Relaxed crystal structures

CaGeN2 (Pca21), relaxed in r2SCAN:
{"group": "Pca2_1", "cell": {"a": 5.452, "b": 7.804, "c": 5.075}, "sites": [["Ca", "4a", 0.0329, 0.1388, 0], ["Ge", "4a", 0.0735, 0.613, 0.0376], ["N", "4a", 0.0095, 0.1652, 0.4929], ["N", "4a", 0.1115, 0.5678, 0.4019]]}

Ca2GeSe4 (Pnma), relaxed in r2SCAN:
{"group": "Pnma", "cell": {"a": 14.3, "b": 8.583, "c": 6.633}, "sites": [["Ca", "4a", 0, 0, 0], ["Ca", "4c", 0.2276, 0.25, 0.5183], ["Ge", "4c", 0.4078, 0.25, 0.0958], ["Se", "4c", 0.4073, 0.25, 0.7432], ["Se", "4c", 0.5609, 0.25, 0.2341], ["Se", "8d", 0.33, 0.0347, 0.2455]]}

Ca5Ge2N6 (C2/m), relaxed in r2SCAN:
{"group": "C2/m", "cell": {"a": 6.443, "b": 10.173, "c": 6.016, "beta": 97.62}, "sites": [["Ca", "4g", 0, 0.2712, 0], ["Ca", "4h", 0, 0.1734, 0.5], ["Ca", "2d", 0.5, 0, 0.5], ["Ge", "4i", 0.1758, 0, 0.1365], ["N", "4i", 0.1186, 0, 0.8171], ["N", "8j", 0.2906, 0.1537, 0.2661]]}

BaCa4Ge2N6 (C2/m), relaxed in r2SCAN:
{"group": "C2/m", "cell": {"a": 6.463, "b": 10.308, "c": 12.638, "beta": 100.03}, "sites": [["Ba", "4g", 0, 0.1831, 0], ["Ca", "4h", 0, 0.2503, 0.5], ["Ca", "4i", 0.1077, 0, 0.6968], ["Ca", "8j", 0.0547, 0.3147, 0.7471], ["Ge", "4i", 0.3097, 0, 0.433], ["Ge", "4i", 0.3643, 0, 0.9096], ["N", "4i", 0.3348, 0, 0.0611], ["N", "4i", 0.4002, 0, 0.5889], ["N", "8j", 0.1814, 0.1513, 0.3766], ["N", "8j", 0.2576, 0.1484, 0.8375]]}

BaSr2Ca2Ge2N6 (C2/m), relaxed in r2SCAN:
{"group": "C2/m", "cell": {"a": 6.616, "b": 10.551, "c": 12.804, "beta": 100.73}, "sites": [["Ba", "4g", 0, 0.1837, 0], ["Ca", "4h", 0, 0.253, 0.5], ["Ca", "4i", 0.1018, 0, 0.6969], ["Sr", "8j", 0.0619, 0.3253, 0.7507], ["Ge", "4i", 0.3058, 0, 0.4388], ["Ge", "4i", 0.3558, 0, 0.914], ["N", "4i", 0.3452, 0, 0.0652], ["N", "4i", 0.4099, 0, 0.59], ["N", "8j", 0.175, 0.1471, 0.3828], ["N", "8j", 0.2464, 0.1443, 0.8438]]}

Ca4GeN4 (I-4), relaxed in r2SCANh:
{"group": "I-4", "cell": {"a": 7.355, "c": 6.391}, "sites": [["Ge", "2a", 0, 0, 0], ["N", "8g", 0.2087, 0.0853, 0.1414], ["Ca", "8g", 0.1793, 0.3551, -0.0405]]}

Sr3Ca2Ge2N6 (C2/m), relaxed in r2SCAN:
{"group": "C2/m", "cell": {"a": 6.516, "b": 10.534, "c": 12.609, "beta": 99.85}, "sites": [["Sr", "4g", 0, 0.1826, 0], ["Ca", "4h", 0, 0.2533, 0.5], ["Ca", "4i", 0.0977, 0, 0.7009], ["Sr", "8j", 0.0632, 0.3276, 0.7557], ["Ge", "4i", 0.3054, 0, 0.4382], ["Ge", "4i", 0.3494, 0, 0.9193], ["N", "4i", 0.3445, 0, 0.0712], ["N", "4i", 0.4054, 0, 0.5912], ["N", "8j", 0.175, 0.1467, 0.3808], ["N", "8j", 0.2397, 0.1468, 0.8531]]}

Ba2SrCa2Ge2N6 (C2/m), relaxed in r2SCAN:
{"group": "C2/m", "cell": {"a": 6.495, "b": 10.506, "c": 6.868, "beta": 100.29}, "sites": [["Ba", "4g", 0, 0.309, 0], ["Ca", "4h", 0, 0.1973, 0.5], ["Sr", "2d", 0.5, 0, 0.5], ["Ge", "4i", 0.1347, 0, 0.1695], ["N", "4i", 0.164, 0, 0.8896], ["N", "8j", 0.2522, 0.1491, 0.2976]]}

Ba3Ca2Ge2N6 (C2/m), relaxed in r2SCAN:
{"group": "C2/m", "cell": {"a": 6.636, "b": 10.854, "c": 13.261, "beta": 101.43}, "sites": [["Ba", "4g", 0, 0.1824, 0], ["Ca", "4h", 0, 0.2552, 0.5], ["Ca", "4i", 0.104, 0, 0.693], ["Ba", "8j", 0.0809, 0.331, 0.7539], ["Ge", "4i", 0.3017, 0, 0.4434], ["Ge", "4i", 0.3525, 0, 0.9158], ["N", "4i", 0.3447, 0, 0.0609], ["N", "4i", 0.4137, 0, 0.5873], ["N", "8j", 0.1659, 0.1425, 0.3894], ["N", "8j", 0.2398, 0.1397, 0.8475]]}

Ba2SrCa2Ge2N6 (C2/c), relaxed in r2SCANh:
{"group": "C2/c", "cell": {"a": 10.148, "b": 6.753, "c": 13.438, "beta": 99.45}, "sites": [["Sr", "4e", 0, 0.1117, 0.25], ["Ba", "8f", 0.0581, 0.2374, 0.9891], ["Ca", "8f", 0.1535, 0.4336, 0.7158], ["Ge", "8f", 0.2212, 0.3587, 0.417], ["N", "8f", 0.0539, 0.4496, 0.3649], ["N", "8f", 0.1574, 0.08, 0.6665], ["N", "8f", 0.2215, 0.0765, 0.4419]]}

NaSrCaGeN3 (C2/m), relaxed in r2SCAN:
{"group": "C2/m", "cell": {"a": 6.337, "b": 10.24, "c": 6.571, "beta": 101}, "sites": [["Sr", "4g", 0, 0.2961, 0], ["Ca", "4h", 0, 0.2029, 0.5], ["Na", "4i", 0.6221, 0, 0.3797], ["Ge", "4i", 0.1536, 0, 0.169], ["N", "4i", 0.1588, 0, 0.8735], ["N", "8j", 0.2756, 0.1503, 0.2936]]}

NaSrCaGeN3 (C2/m), relaxed in r2SCANh:
{"group": "C2/m", "cell": {"a": 6.325, "b": 10.228, "c": 6.552, "beta": 100.99}, "sites": [["Sr", "4g", 0, 0.296, 0], ["Ca", "4h", 0, 0.2028, 0.5], ["Na", "4i", 0.6216, 0, 0.3797], ["Ge", "4i", 0.1535, 0, 0.1685], ["N", "4i", 0.158, 0, 0.8732], ["N", "8j", 0.2754, 0.15, 0.2931]]}

NaSrCaGeN3 (C2/c), relaxed in r2SCAN:
{"group": "C2/c", "cell": {"a": 14.638, "b": 5.699, "c": 10.084, "beta": 89.02}, "sites": [["Na", "8f", 0.7498, 0.9186, 0.3315], ["Sr", "8f", 0.9217, 0.1335, 0.1361], ["Ca", "8f", 0.5816, 0.1327, 0.1442], ["Ge", "8f", 0.8402, 0.7544, 0], ["N", "8f", 0.7446, 0.9456, 0.0874], ["N", "8f", 0.9138, 0.591, 0.1198], ["N", "8f", 0.5931, 0.5493, 0.114]]}

NaSrCaGeN3 (C2/m), relaxed in r2SCAN:
{"group": "C2/m", "cell": {"a": 6.643, "b": 10.438, "c": 6.231, "beta": 98.78}, "sites": [["Na", "4i", 0.102, 0, 0.3424], ["Sr", "4h", 0, 0.3191, 0.5], ["Ca", "4g", 0, 0.2485, 0], ["Ge", "4i", 0.3162, 0, 0.8637], ["N", "4i", 0.3983, 0, 0.1765], ["N", "8j", 0.1966, 0.1505, 0.7503]]}
